Relaxed structures: LaScO3/SrZrO3 on BiScO3(001)

Each layer is strained to the substrate's lattice, and an alloy is one ordered cell. In a superlattice, the layers' middles were held while the interfaces relaxed.

Bulk LaScO3, strained in its (001) plane, started from a⁻a⁻c⁻ tilts (LaScO3), relaxed in r2SCAN:
{"group": "C2/c", "cell": {"a": 9.949, "b": 5.697, "c": 5.697, "beta": 124.92}, "sites": [["La", "4e", 0, 0.2335, 0.75], ["O", "4e", 0, 0.3555, 0.25], ["O", "8f", 0.1896, 0.0003, 0.1893], ["Sc", "4d", 0.25, 0.25, 0.5]]}

A superlattice of the two layers (11 La, 72 O, 11 Sc, 13 Sr and 13 Zr atoms), relaxed in r2SCAN:
120
Lattice="5.697 0 0 0 5.697 0 0 0 49.487" pbc="T T T"
O 4.044 1.219 0.433
O 4.504 4.053 0.428
O 0.535 0.172 2.043
La 5.649 2.622 2.036
O 2.329 3.005 2.034
La 2.886 5.498 2.04
O 4.019 1.173 3.653
O 4.532 4.016 3.653
Sc 5.694 0.004 4.066
Sc 2.861 2.858 4.083
O 1.171 1.695 4.486
O 1.688 4.543 4.481
La 2.794 0.227 6.107
O 3.401 2.686 6.107
La 0.06 3.076 6.105
O 5.147 5.533 6.106
O 1.171 1.683 7.716
O 1.678 4.532 7.716
Sc 0 0 8.14
Sc 2.849 2.849 8.14
O 4.019 1.165 8.563
O 4.526 4.014 8.563
O 0.551 0.165 10.175
La 5.641 2.625 10.175
O 2.297 3.014 10.175
La 2.905 5.473 10.175
O 4.019 1.165 11.786
O 4.526 4.014 11.786
Sc 0 0 12.21
Sc 2.849 2.849 12.21
O 1.171 1.683 12.633
O 1.678 4.532 12.633
La 2.792 0.224 14.245
O 3.4 2.683 14.245
La 0.056 3.072 14.245
O 5.146 5.532 14.245
O 1.171 1.682 15.851
O 1.677 4.531 15.855
Sc 5.696 0.002 16.281
Sc 2.849 2.848 16.28
O 4.018 1.163 16.705
O 4.526 4.016 16.712
O 0.547 0.168 18.313
La 5.639 2.631 18.33
O 2.306 3.003 18.308
La 2.902 5.473 18.323
O 4.023 1.175 19.927
O 4.505 4.016 19.97
Sc 0.009 0.002 20.342
Sc 2.824 2.836 20.34
O 1.135 1.698 20.733
O 1.608 4.466 20.717
Sr 2.798 0.185 22.315
La 0.044 3.079 22.294
O 3.358 2.745 22.43
O 5.258 5.541 22.434
O 1.129 1.725 24.087
O 1.66 4.516 24.125
Zr 5.681 0.016 24.463
Zr 2.865 2.852 24.465
O 3.998 1.159 24.819
O 4.54 4.007 24.792
O 0.402 0.108 26.552
Sr 5.668 2.681 26.567
O 2.457 2.943 26.552
Sr 2.881 5.517 26.577
O 4.013 1.166 28.344
O 4.535 4.017 28.337
Zr 0.007 0.003 28.637
Zr 2.847 2.848 28.637
O 1.156 1.699 28.936
O 1.697 4.547 28.931
Sr 2.827 0.167 30.728
O 3.223 2.76 30.721
Sr 0.024 3.017 30.729
O 5.327 5.606 30.721
O 1.153 1.696 32.52
O 1.695 4.544 32.52
Zr 0 0 32.808
Zr 2.849 2.849 32.808
O 4.002 1.153 33.097
O 4.544 4.001 33.097
O 0.371 0.091 34.893
Sr 5.674 2.682 34.893
O 2.478 2.939 34.893
Sr 2.872 5.53 34.893
O 4.002 1.153 36.69
O 4.544 4.001 36.69
Zr 0 0 36.978
Zr 2.849 2.849 36.978
O 1.153 1.696 37.266
O 1.695 4.544 37.266
Sr 2.825 0.167 39.063
O 3.219 2.758 39.063
Sr 0.023 3.015 39.063
O 5.326 5.606 39.063
O 1.154 1.697 40.856
O 1.696 4.545 40.857
Zr 2.848 2.85 41.143
Zr 0.002 0.001 41.157
O 4.001 1.156 41.434
O 4.543 4.002 41.434
O 0.376 0.098 43.23
Sr 5.671 2.681 43.228
O 2.471 2.943 43.228
Sr 2.871 5.534 43.227
O 4.006 1.165 45.008
O 4.538 4.011 45.008
Zr 5.688 0.009 45.341
Zr 2.853 2.855 45.296
O 1.167 1.695 45.62
O 1.689 4.538 45.615
Sr 2.814 0.172 47.385
O 3.257 2.757 47.397
Sr 0.041 3.04 47.391
O 5.296 5.6 47.389
O 1.147 1.733 49.197
O 1.725 4.58 49.197
Sc 0.019 0.005 49.443
Zr 2.827 2.86 49.43
